Relaxed structures: Mg4In2N

One point defect at a time was put into Mg4In2N: N vacancy; Mg vacancy (11-fold site); In vacancy. The perfect cell has 28 atoms. Its lattice was held, and the atoms relaxed.

A neutral N vacancy in Mg4In2N (I41/amd), 28-atom cell, relaxed in r2SCAN:
{"group": "C222", "cell": {"a": 6.199, "b": 26.471, "c": 6.199}, "sites": [["In", "4g", 0, 0.4144, 0], ["In", "4h", 0, 0.0856, 0.5], ["In", "8l", 0.2484, 0.3368, 0.7475], ["Mg", "4g", 0, 0.0835, 0], ["Mg", "4g", 0, 0.2478, 0], ["Mg", "4h", 0, 0.2521, 0.5], ["Mg", "4h", 0, 0.4186, 0.5], ["Mg", "8l", 0.2439, 0.4981, 0.256], ["Mg", "8l", 0.2488, 0.3301, 0.2507], ["N", "2c", 0, 0.5, 0.5], ["N", "4k", 0.25, 0.25, 0.248]]}

A neutral N vacancy in Mg4In2N (I41/amd), 28-atom cell, relaxed in PBEsol:
{"group": "C222", "cell": {"a": 6.19, "b": 26.393, "c": 6.19}, "sites": [["In", "4g", 0, 0.4146, 0], ["In", "4h", 0, 0.0854, 0.5], ["In", "8l", 0.2486, 0.1635, 0.7524], ["Mg", "4g", 0, 0.0816, 0], ["Mg", "4g", 0, 0.2481, 0], ["Mg", "4h", 0, 0.2519, 0.5], ["Mg", "4h", 0, 0.4166, 0.5], ["Mg", "8l", 0.2447, 0.0017, 0.2448], ["Mg", "8l", 0.249, 0.1694, 0.2494], ["N", "2a", 0, 0, 0], ["N", "4k", 0.25, 0.25, 0.252]]}

A neutral Mg vacancy (11-fold site) in Mg4In2N (I41/amd), 28-atom cell, relaxed in r2SCAN:
27
Lattice="-4.383 4.383 0 -4.383 -4.383 0 -2.1915 -2.1915 13.2354" pbc="T T T"
N -2.192 -2.192 0.16
Mg -6.575 -2.192 2.047
Mg -2.192 -2.192 2.199
In -4.383 -4.383 2.323
In -4.383 0 2.327
In -4.385 -2.193 4.324
In -4.381 2.193 4.324
Mg -6.568 -0.013 4.517
Mg -2.198 0.013 4.517
N -6.575 -4.383 6.632
Mg -6.575 -2.192 6.605
Mg -2.192 -2.192 6.597
N -6.574 0 6.632
Mg -4.383 -4.383 6.661
Mg -4.383 0 6.701
Mg -6.541 -4.384 8.757
Mg -6.608 0.001 8.757
In -4.384 -2.24 8.963
In -8.765 -2.143 8.963
In -6.575 -2.192 10.907
In -2.192 -2.192 10.905
Mg -4.383 0 11.096
Mg -6.496 -4.385 13.091
Mg -6.653 0.002 13.091
Mg -4.383 -2.251 13.191
Mg -8.766 -2.132 13.191
N -4.383 0 13.192

A neutral Mg vacancy (11-fold site) in Mg4In2N (I41/amd), 28-atom cell, relaxed in PBEsol:
27
Lattice="-4.3769 4.3769 0 -4.3769 -4.3769 0 -2.1884 -2.1884 13.1963" pbc="T T T"
N -2.188 -2.188 0.156
Mg -6.565 -2.188 2.048
Mg -2.188 -2.188 2.201
In -4.377 -4.377 2.306
In -4.377 0 2.309
In -4.38 -2.19 4.316
In -4.374 2.19 4.316
Mg -6.557 -0.014 4.494
Mg -2.197 0.014 4.494
N -6.565 -4.377 6.615
Mg -4.377 -4.377 6.635
Mg -6.565 -2.188 6.593
Mg -2.188 -2.188 6.584
N -6.565 0 6.615
Mg -4.377 0 6.686
Mg -6.521 -4.378 8.749
Mg -6.609 0.001 8.749
In -4.378 -2.237 8.934
In -8.753 -2.14 8.934
In -6.565 -2.188 10.881
In -2.188 -2.188 10.879
Mg -4.377 0 11.046
Mg -6.491 -4.379 13.056
Mg -4.377 -2.248 13.137
Mg -8.754 -2.129 13.137
Mg -6.64 0.002 13.056
N -4.377 0 13.147

A neutral In vacancy in Mg4In2N (I41/amd), 28-atom cell, relaxed in r2SCAN:
27
Lattice="-4.383 4.383 0 -4.383 -4.383 0 -2.1915 -2.1915 13.2354" pbc="T T T"
Mg -6.609 -0.001 0.055
Mg -2.158 0.001 0.055
Mg -6.575 -2.192 2.113
Mg -2.192 -2.192 2.116
In -4.383 0 2.228
In -4.383 -4.383 2.313
In -4.386 -2.174 4.273
In -4.38 2.174 4.273
Mg -6.572 0.008 4.485
Mg -2.194 -0.008 4.485
Mg -6.575 -2.192 6.6
Mg -2.192 -2.192 6.622
N -6.585 0.007 6.599
N -2.181 -0.007 6.599
Mg -4.383 -4.383 6.7
Mg -4.383 0 6.683
Mg -6.575 -4.395 8.747
Mg -6.575 0.012 8.747
In -8.611 -2.193 9.026
In -4.539 -2.19 9.026
In -2.192 -2.192 10.932
Mg -4.383 -4.383 11.066
Mg -4.383 0 11.065
Mg -6.574 -4.457 13.211
N -4.383 -4.383 13.188
N -4.383 0 13.186
Mg -6.575 0.074 13.211

A neutral In vacancy in Mg4In2N (I41/amd), 28-atom cell, relaxed in PBEsol:
27
Lattice="-4.3769 4.3769 0 -4.3769 -4.3769 0 -2.1884 -2.1884 13.1963" pbc="T T T"
Mg -6.584 -0.001 0.036
Mg -2.169 0.001 0.036
Mg -6.565 -2.188 2.113
Mg -2.188 -2.188 2.116
In -4.377 0 2.23
In -4.377 -4.377 2.295
In -4.38 -2.175 4.277
In -4.374 2.175 4.277
Mg -6.564 0.01 4.467
Mg -2.19 -0.01 4.467
Mg -6.565 -2.188 6.583
Mg -2.188 -2.188 6.615
N -6.573 0.007 6.588
N -2.181 -0.007 6.588
Mg -4.377 -4.377 6.675
Mg -4.377 0 6.66
Mg -6.566 -4.38 8.74
Mg -6.565 0.004 8.74
In -8.606 -2.189 8.993
In -4.525 -2.187 8.993
In -2.188 -2.188 10.899
Mg -4.377 -4.377 11.025
Mg -4.377 0 11.024
N -4.377 -4.377 13.15
N -4.377 0 13.146
Mg -6.565 -4.435 13.158
Mg -6.565 0.058 13.158
